Relaxed crystal structures

CaNbO3 (Pnma), relaxed in HSE06:
{"group": "Pnma", "cell": {"a": 5.634, "b": 7.934, "c": 5.476}, "sites": [["Ca", "4c", 0.0542, 0.25, 0.9908], ["Nb", "4b", 0, 0, 0.5], ["O", "4c", 0.4692, 0.25, 0.0939], ["O", "8d", 0.2969, 0.0468, 0.6963]]}

SrCaNb2O6 (Pmn21), relaxed in r2SCAN:
{"group": "Pmn2_1", "cell": {"a": 7.998, "b": 5.657, "c": 5.603}, "sites": [["Ca", "2a", 0, 0.7915, 0.993], ["Sr", "2a", 0, 0.2782, 0.4983], ["Nb", "4b", 0.2498, 0.7496, 0.4948], ["O", "2a", 0, 0.2319, 0.0469], ["O", "2a", 0, 0.739, 0.4261], ["O", "4b", 0.2234, 0.0361, 0.7075], ["O", "4b", 0.2857, 0.4556, 0.2908]]}

BaCaNb2O6 (Pmn21), relaxed in r2SCAN:
{"group": "Pmn2_1", "cell": {"a": 8.111, "b": 5.714, "c": 5.692}, "sites": [["Ca", "2a", 0, 0.7875, 0.995], ["Ba", "2a", 0, 0.2592, 0.4877], ["Nb", "4b", 0.2497, 0.7484, 0.4858], ["O", "2a", 0, 0.2352, 0.0077], ["O", "2a", 0, 0.7468, 0.4406], ["O", "4b", 0.2421, 0.0241, 0.7115], ["O", "4b", 0.2748, 0.4661, 0.2699]]}

KCa3Nb4O12 (Im-3), relaxed in r2SCAN:
{"group": "Im-3", "cell": {"a": 7.917}, "sites": [["K", "2a", 0, 0, 0], ["Ca", "6b", 0, 0.5, 0.5], ["Nb", "8c", 0.25, 0.25, 0.25], ["O", "24g", 0, 0.2164, 0.2878]]}

KBa3Ca12Nb16O48 (Fm-3), relaxed in r2SCAN:
{"group": "Fm-3", "cell": {"a": 15.919}, "sites": [["K", "4a", 0, 0, 0], ["Ba", "4b", 0.5, 0.5, 0.5], ["Ba", "8c", 0.25, 0.25, 0.25], ["Ca", "24e", 0.2479, 0, 0], ["Ca", "24d", 0, 0.25, 0.25], ["Nb", "32f", 0.1243, 0.1243, 0.1243], ["Nb", "32f", 0.375, 0.375, 0.375], ["O", "48h", 0, 0.1083, 0.1437], ["O", "48h", 0, 0.1065, 0.6439], ["O", "96i", 0.25, 0.3571, 0.3936]]}

KBaSr2Ca4Nb8O24 (Pmmm), relaxed in r2SCAN:
{"group": "Pmmm", "cell": {"a": 7.959, "b": 8.009, "c": 7.998}, "sites": [["K", "1a", 0, 0, 0], ["Ba", "1h", 0.5, 0.5, 0.5], ["Sr", "1b", 0.5, 0, 0], ["Sr", "1g", 0, 0.5, 0.5], ["Ca", "1c", 0, 0, 0.5], ["Ca", "1f", 0.5, 0.5, 0], ["Ca", "1e", 0, 0.5, 0], ["Ca", "1d", 0.5, 0, 0.5], ["Nb", "8A", 0.2485, 0.2486, 0.2486], ["O", "4u", 0, 0.2207, 0.2912], ["O", "4v", 0.5, 0.2808, 0.2103], ["O", "4w", 0.2809, 0, 0.2334], ["O", "4x", 0.2201, 0.5, 0.268], ["O", "4y", 0.2138, 0.2744, 0], ["O", "4z", 0.2872, 0.2257, 0.5]]}

RbBa3Ca12Nb16O48 (Fm-3), relaxed in r2SCAN:
{"group": "Fm-3", "cell": {"a": 15.929}, "sites": [["Rb", "4a", 0, 0, 0], ["Ba", "4b", 0.5, 0.5, 0.5], ["Ba", "8c", 0.25, 0.25, 0.25], ["Ca", "24e", 0.2479, 0, 0], ["Ca", "24d", 0, 0.25, 0.25], ["Nb", "32f", 0.1246, 0.1246, 0.1246], ["Nb", "32f", 0.375, 0.375, 0.375], ["O", "48h", 0, 0.1095, 0.1445], ["O", "48h", 0, 0.1064, 0.6439], ["O", "96i", 0.2502, 0.357, 0.3934]]}

CsBa3Ca12Nb16O48 (Fm-3), relaxed in r2SCAN:
{"group": "Fm-3", "cell": {"a": 15.947}, "sites": [["Cs", "4a", 0, 0, 0], ["Ba", "4b", 0.5, 0.5, 0.5], ["Ba", "8c", 0.25, 0.25, 0.25], ["Ca", "24e", 0.2481, 0, 0], ["Ca", "24d", 0, 0.25, 0.25], ["Nb", "32f", 0.1252, 0.1252, 0.1252], ["Nb", "32f", 0.375, 0.375, 0.375], ["O", "48h", 0, 0.1116, 0.1465], ["O", "48h", 0, 0.1064, 0.6438], ["O", "96i", 0.2505, 0.3568, 0.393]]}

RbBa3Ca12Nb16O48 (Pm), relaxed in r2SCAN:
{"group": "Pm", "cell": {"a": 5.669, "b": 15.959, "c": 11.202, "beta": 89.95}, "sites": [["Rb", "1a", 0.0116, 0, -0.0006], ["Ba", "1a", 0.0143, 0, 0.4989], ["Ba", "1a", 0.5142, 0, 0.2471], ["Ba", "1a", 0.5134, 0, 0.7545], ["Ca", "2c", 0.9617, 0.2489, 0.0024], ["Ca", "2c", 0.9597, 0.2516, 0.5024], ["Ca", "2c", 0.4594, 0.2509, 0.2466], ["Ca", "2c", 0.4614, 0.2506, 0.7496], ["Ca", "1b", 0.0478, 0.5, 0.4959], ["Ca", "1b", 0.0475, 0.5, 0.996], ["Ca", "1b", 0.5477, 0.5, 0.2542], ["Ca", "1b", 0.5474, 0.5, 0.7544], ["Nb", "2c", 0.0028, 0.1297, 0.2514], ["Nb", "2c", 0.0016, 0.1302, 0.7531], ["Nb", "2c", 0.5018, 0.1295, -0.0025], ["Nb", "2c", 0.5023, 0.1306, 0.4979], ["Nb", "2c", 0.0001, 0.377, 0.2494], ["Nb", "2c", -0.0001, 0.3772, 0.7495], ["Nb", "2c", 0.5002, 0.3771, 0.0011], ["Nb", "2c", 0.4999, 0.3771, 0.5009], ["O", "1a", 0.501, 0, 0.0124], ["O", "1a", 0.5018, 0, 0.5152], ["O", "1a", 1.0021, 0, 0.2398], ["O", "1a", 1.0014, 0, 0.7342], ["O", "2c", 0.2801, 0.122, 0.361], ["O", "2c", 0.2803, 0.1245, 0.8598], ["O", "2c", 0.2301, 0.1483, 0.1131], ["O", "2c", 0.2248, 0.147, 0.6108], ["O", "2c", 0.7265, 0.147, 0.1388], ["O", "2c", 0.7259, 0.1471, 0.6383], ["O", "2c", 0.7798, 0.1224, 0.3891], ["O", "2c", 0.7741, 0.124, 0.8864], ["O", "2c", 0.5199, 0.2555, 0.4641], ["O", "2c", 0.5209, 0.2556, 0.9658], ["O", "2c", 0.0203, 0.2552, 0.2858], ["O", "2c", 0.0195, 0.2558, 0.7853], ["O", "2c", 0.2926, 0.3985, 0.3523], ["O", "2c", 0.2924, 0.3984, 0.8524], ["O", "2c", 0.2036, 0.3564, 0.1012], ["O", "2c", 0.2035, 0.3569, 0.601], ["O", "2c", 0.7035, 0.3571, 0.1496], ["O", "2c", 0.7037, 0.3565, 0.6491], ["O", "2c", 0.7931, 0.3983, 0.3982], ["O", "2c", 0.7917, 0.3988, 0.8977], ["O", "1b", 0.4729, 0.5, 0.0431], ["O", "1b", 0.4743, 0.5, 0.5426], ["O", "1b", 0.9745, 0.5, 0.2078], ["O", "1b", 0.9736, 0.5, 0.7073]]}

RbBa3Ca12Nb16O48 (Pmmm), relaxed in r2SCAN:
{"group": "Pmmm", "cell": {"a": 7.971, "b": 7.963, "c": 15.922}, "sites": [["Rb", "1a", 0, 0, 0], ["Ba", "1c", 0, 0, 0.5], ["Ba", "2t", 0.5, 0.5, 0.25], ["Ca", "1b", 0.5, 0, 0], ["Ca", "1d", 0.5, 0, 0.5], ["Ca", "1e", 0, 0.5, 0], ["Ca", "1g", 0, 0.5, 0.5], ["Ca", "1f", 0.5, 0.5, 0], ["Ca", "1h", 0.5, 0.5, 0.5], ["Ca", "2q", 0, 0, 0.2486], ["Ca", "2r", 0, 0.5, 0.2494], ["Ca", "2s", 0.5, 0, 0.2381], ["Nb", "8A", 0.2488, 0.25, 0.1245], ["Nb", "8A", 0.2503, 0.2493, 0.3749], ["O", "4u", 0, 0.2185, 0.1446], ["O", "4w", 0.2911, 0, 0.1092], ["O", "4y", 0.2184, 0.2902, 0], ["O", "4u", 0, 0.2144, 0.3561], ["O", "4w", 0.2846, 0, 0.3943], ["O", "4z", 0.2134, 0.2882, 0.5], ["O", "4v", 0.5, 0.2855, 0.1075], ["O", "4v", 0.5, 0.2854, 0.3942], ["O", "4x", 0.214, 0.5, 0.1432], ["O", "4x", 0.2137, 0.5, 0.3565], ["O", "8A", 0.286, 0.2124, 0.2501]]}
